Relaxed surfaces of LiBC (P63/mmc)

Miller indices refer to the conventional cell with roughly a = 2.7 Å, c = 7.0 Å. A slab's termination, or an adsorbate's site, needn't be the most stable one. Unless it was free, the lattice is the bulk crystal's, which may come from another functional.

A (0001) slab (8 B, 8 C and 8 Li atoms), relaxed in r2SCAN+rVV10:
24
Lattice="2.7388 0 0 0 4.7438 0 0 0 28.0032" pbc="T T F"
Li 0 4.692 7.37
C 1.369 0.793 8.722
B 0 1.606 8.719
C 0 3.165 8.823
B 1.369 3.93 8.803
Li 1.369 2.371 10.496
Li 0 4.741 10.51
B 1.369 0.789 12.257
C 0 1.58 12.257
B 0 3.161 12.258
C 1.369 3.951 12.261
Li 0 0.001 13.998
Li 1.369 2.371 14.005
C 1.369 0.792 15.746
B 0 1.583 15.746
C 0 3.164 15.742
B 1.369 3.955 15.746
Li 0 0.001 17.508
Li 1.369 2.374 17.493
B 0 3.185 19.2
C 1.369 3.951 19.18
B 1.369 0.765 19.284
C 0 1.579 19.281
Li 1.369 2.423 20.633

A (0001) slab (4 B, 4 C and 4 Li atoms), relaxed in r2SCAN+rVV10 with the first 6 atoms held:
12
Lattice="2.7388 0 0 -1.3694 2.3719 0 0 0 26.2603" pbc="T T F"
C 1.369 0.791 10.516
B 0 1.581 10.516
Li 0 0 12.259
B 1.369 0.791 14.002
C 0 1.581 14.002
Li 0 0 15.745
B 1.369 0.791 6.958
C 0 1.581 7.032
Li 0 0 8.7
B 0 1.581 17.536
C 1.369 0.791 17.553
Li 0 0 19.137
